Relaxed point defects in Cs2Ag2SiTe4 (Ibam)

Each is one defect in a periodic cell, named by the atoms that it adds and removes. Nearby atoms may have rearranged, and its site needn't be the most stable one. Unless it was free, the lattice is the bulk crystal's, which may come from another functional.

One Te vacancy (Ag12Cs12Si6Te23, charge +2), loosely relaxed in r2SCAN+rVV10:
53
Lattice="0 12.9505 0 9.5326 6.4753 -7.5038 -9.5326 6.4753 -7.5038" pbc="T T T"
Te -1.267 11.527 -12.963
Te -1.864 17.973 -12.953
Te 1.838 20.835 -12.985
Ag 3.13 9.934 -11.391
Ag -3.252 15.892 -11.382
Ag 0.131 22.266 -11.384
Ag -3.127 10.078 -11.29
Si 3.119 19.425 -11.343
Si -3.109 19.473 -11.315
Ag -0.323 16.829 -11.061
Si -0.49 12.495 -10.896
Ag 3.706 16.256 -10.769
Te 1.365 11.452 -9.756
Te -1.386 14.471 -9.799
Te 1.754 17.941 -9.761
Te -1.722 20.945 -9.795
Te -4.898 11.552 -9.746
Te -4.368 17.999 -9.702
Te 4.405 20.868 -9.728
Te 4.936 14.238 -9.604
Cs -8.133 11.278 -7.667
Cs -4.923 8.231 -7.594
Cs 7.657 8.223 -7.619
Cs 8.175 14.625 -7.617
Cs -7.628 17.687 -7.636
Cs -4.498 14.689 -7.527
Cs 4.94 17.708 -7.473
Cs 1.313 8.146 -7.42
Cs -1.775 11.217 -7.35
Cs 4.462 11.17 -7.446
Cs 1.769 14.646 -7.443
Cs -1.361 17.727 -7.331
Te 4.515 7.923 -5.378
Te -4.629 5.037 -5.317
Te 1.829 4.974 -5.266
Te -1.895 7.931 -5.267
Te -5.01 11.462 -5.326
Te 5.038 14.46 -5.315
Te 1.393 11.471 -5.187
Te -1.363 14.39 -5.233
Si 3.196 6.483 -3.78
Ag -3.047 10.083 -3.765
Ag -3.281 15.811 -3.77
Ag -0.026 3.575 -3.734
Si -3.234 6.433 -3.744
Ag -0.067 9.367 -3.75
Ag 3.335 10.071 -3.705
Si 0.025 12.959 -3.676
Ag 3.253 15.867 -3.718
Te 1.861 7.981 -2.257
Te -1.901 4.946 -2.218
Te 1.385 14.456 -2.151
Te -1.336 11.496 -2.114

One Te vacancy (Ag12Cs12Si6Te23), relaxed in r2SCAN+rVV10:
53
Lattice="0 12.9505 0 9.5326 6.4753 -7.5038 -9.5326 6.4753 -7.5038" pbc="T T T"
Te -1.303 11.694 -12.811
Te -1.782 17.808 -12.772
Te 1.783 20.942 -12.822
Ag 0.104 15.961 -11.465
Si 0.062 13.41 -11.361
Ag -3.074 10.104 -11.316
Si -3.114 19.372 -11.265
Si 3.109 19.419 -11.331
Ag 0.012 22.565 -11.277
Ag 3.098 10.1 -11.214
Ag -3.241 15.79 -11.184
Ag 3.554 16.127 -10.934
Te 1.679 17.863 -9.913
Te -5.004 11.462 -9.755
Te 1.35 11.706 -9.801
Te -1.757 20.906 -9.777
Te 5.004 14.302 -9.653
Te -4.53 18.021 -9.67
Te 4.448 20.841 -9.733
Te -1.516 14.377 -9.543
Cs 1.334 8.188 -7.556
Cs -4.979 8.205 -7.496
Cs 7.708 8.197 -7.514
Cs -8.174 11.223 -7.479
Cs -1.75 11.193 -7.541
Cs 4.491 11.192 -7.49
Cs 8.164 14.64 -7.466
Cs -4.606 14.673 -7.479
Cs 1.784 14.663 -7.487
Cs -1.372 17.718 -7.505
Cs 4.955 17.711 -7.486
Cs -7.721 17.786 -7.434
Te -4.549 5.001 -5.312
Te 1.796 4.978 -5.313
Te -1.853 7.922 -5.316
Te 4.474 7.948 -5.321
Te -5.001 11.475 -5.344
Te 5.058 14.375 -5.31
Te 1.363 11.477 -5.235
Te -1.37 14.368 -5.25
Ag -0.037 3.552 -3.766
Si -3.18 6.437 -3.765
Si 3.146 6.46 -3.77
Ag -0.057 9.359 -3.768
Ag -3.086 10.055 -3.785
Ag 3.228 15.815 -3.775
Ag 3.247 10.049 -3.704
Si -0.001 12.935 -3.691
Ag -3.221 15.806 -3.739
Te -1.853 4.969 -2.202
Te 1.786 7.93 -2.221
Te 1.366 14.436 -2.163
Te -1.353 11.466 -2.142

One Te vacancy (Ag12Cs12Si6Te23, charge +1, atomic moments summing to 0.6 μB), loosely relaxed in r2SCAN+rVV10:
53
Lattice="0 12.9505 0 9.5326 6.4753 -7.5038 -9.5326 6.4753 -7.5038" pbc="T T T"
Te -1.133 11.587 -13.119
Te -1.934 17.986 -12.96
Te 1.913 20.854 -13.023
Ag 0.16 22.326 -11.516
Si 3.154 19.431 -11.372
Ag 3.074 9.993 -11.29
Ag -3.278 15.829 -11.293
Si -3.151 19.494 -11.326
Ag -2.886 10.248 -11.189
Ag -0.404 16.714 -11.088
Ag 3.73 16.262 -10.781
Si -0.997 12.052 -10.668
Te 1.725 17.928 -9.875
Te -1.659 20.912 -9.868
Te -4.941 11.545 -9.788
Te -1.379 14.429 -9.802
Te 1.249 11.401 -9.691
Te -4.399 18.03 -9.697
Te 4.441 20.844 -9.736
Te 4.996 14.271 -9.604
Cs -4.859 8.249 -7.641
Cs -8.134 11.279 -7.606
Cs 1.754 14.612 -7.56
Cs -4.452 14.686 -7.567
Cs -7.576 17.673 -7.631
Cs 1.321 8.14 -7.501
Cs 7.643 8.241 -7.543
Cs 4.402 11.205 -7.493
Cs 8.166 14.638 -7.542
Cs -1.379 17.688 -7.389
Cs 4.95 17.713 -7.449
Cs -1.75 11.211 -7.285
Te 4.467 7.963 -5.391
Te -4.608 5.008 -5.276
Te 1.798 4.985 -5.313
Te -1.85 7.903 -5.275
Te -4.962 11.46 -5.341
Te 1.402 11.494 -5.166
Te -1.325 14.395 -5.225
Te 5.004 14.567 -5.238
Si 3.162 6.49 -3.816
Ag 0.001 3.578 -3.721
Si -3.202 6.426 -3.741
Ag -0.064 9.387 -3.743
Ag -3.013 10.064 -3.747
Ag 3.324 10.07 -3.685
Ag -3.234 15.801 -3.75
Ag 3.119 15.887 -3.669
Si 0.033 12.964 -3.649
Te 1.838 7.961 -2.255
Te -1.875 4.951 -2.198
Te -1.328 11.506 -2.098
Te 1.352 14.453 -2.078
